Relaxed structures: In0.875Al0.125P0.875Sb0.125/InAs0.8125Sb0.1875 on InAs(001)

Each layer is strained to the substrate's lattice, and an alloy is one quasirandom cell.

Bulk In0.875Al0.125P0.875Sb0.125, strained in its (001) plane (2 Al, 14 In, 14 P and 2 Sb atoms), relaxed in r2SCAN+rVV10:
32
Lattice="8.6069 0 0 0 8.6069 0 0 0 11.4108" pbc="T T T"
In 0.142 8.601 0.547
In 0.026 4.302 0.63
Al 4.13 8.591 0.563
In 4.272 4.325 0.68
P 2.23 0.03 2.022
Sb 6.375 0.007 1.988
P 2.125 4.282 2.096
P 6.48 4.271 2.052
In 2.054 6.472 3.426
In 2.16 2.15 3.55
In 6.607 6.331 3.523
In 6.453 2.25 3.651
P 0.035 2.168 5.042
P 0.047 6.441 5.017
Sb 4.304 6.434 5.013
P 4.272 2.18 5.056
In 0.045 4.315 6.5
In 0.02 8.598 6.452
In 4.283 0.106 6.553
In 4.268 4.203 6.605
P 6.475 0.023 7.884
P 6.467 4.284 7.928
P 2.143 4.396 8.012
P 2.129 8.52 7.967
In 6.445 2.13 9.337
In 2.149 2.153 9.291
Al 2.156 6.459 9.274
In 6.426 6.479 9.297
P 0.116 6.436 10.564
P 4.268 2.069 10.747
P 0.017 2.167 10.653
P 4.162 6.539 10.654

A superlattice of the two layers (3 Al, 20 As, 45 In, 20 P and 8 Sb atoms), relaxed in r2SCAN:
96
Lattice="8.6069 0 0 0 8.6069 0 0 0 35.905" pbc="T T T"
In 0.125 0.048 0.523
Al 4.12 0.12 0.643
In 0 4.24 0.649
In 4.299 4.212 0.751
P 2.19 0.069 2.047
Sb 6.388 0.064 2.028
P 6.495 4.218 2.125
P 2.11 4.254 2.114
In 2.051 6.47 3.421
In 6.608 6.34 3.513
In 2.136 2.158 3.612
In 6.471 2.242 3.758
P 0.044 6.447 5.022
Sb 4.304 6.441 5.012
P 0.044 2.17 5.128
P 4.259 2.181 5.105
In 0.044 4.338 6.536
In 0.024 8.583 6.492
In 4.276 0.099 6.584
In 4.262 4.22 6.628
P 6.472 0.019 7.909
P 6.463 4.293 7.952
P 2.143 4.406 8.04
P 2.13 8.515 8.002
In 2.148 2.157 9.316
Al 2.157 6.46 9.302
In 6.428 6.481 9.322
In 6.448 2.133 9.356
P 0.118 6.439 10.586
P 0.017 2.169 10.682
P 4.162 6.541 10.665
P 4.271 2.071 10.766
In 0.143 8.597 11.986
Al 4.131 8.585 11.977
In 0.031 4.311 12.064
In 4.274 4.336 12.1
P 2.244 0.019 13.442
Sb 6.365 8.59 13.407
P 2.137 4.295 13.524
P 6.476 4.298 13.47
In 2.188 2.146 14.947
In 2.078 6.475 14.873
In 6.439 2.252 15.017
In 6.592 6.331 14.985
P 0.028 2.16 16.369
P 4.295 2.185 16.457
P 0.057 6.447 16.454
Sb 4.301 6.434 16.517
In 0.006 0.043 17.837
In 0.05 4.261 17.857
In 4.317 0.156 18.005
In 4.278 4.159 18.066
As 2.112 0.06 19.441
As 6.515 0.059 19.444
As 6.523 4.247 19.436
As 2.099 4.243 19.509
In 2.078 6.473 20.901
In 6.541 6.453 20.88
In 6.496 2.156 21.045
In 2.126 2.131 21.072
As 0 6.459 22.498
Sb 4.314 6.458 22.536
As 0 2.145 22.592
As 4.316 2.146 22.565
In 0.003 4.324 24.049
In -0.001 8.584 24.058
In 4.307 0.079 24.191
In 4.305 4.222 24.182
As 2.1 0.005 25.645
As 6.508 0.004 25.641
As 2.102 4.294 25.638
As 6.508 4.294 25.634
In 6.559 2.149 27.161
In 2.044 2.153 27.172
In 2.058 6.449 27.162
In 6.545 6.452 27.152
Sb 4.307 2.143 28.782
As 8.598 2.152 28.793
As 8.598 6.447 28.794
Sb 4.307 6.456 28.779
In 8.602 0.008 30.318
In 8.577 4.287 30.335
In 4.324 4.306 30.497
In 4.299 8.596 30.516
As 2.09 0.001 31.934
As 6.505 0.003 31.94
As 2.11 4.286 31.891
As 6.488 4.285 31.981
In 2.158 2.169 33.444
In 2.059 6.421 33.408
In 6.428 2.121 33.513
In 6.538 6.466 33.469
As 0.019 2.181 34.937
As 0.022 6.416 35.043
As 4.257 2.084 35.064
Sb 4.269 6.525 35.086
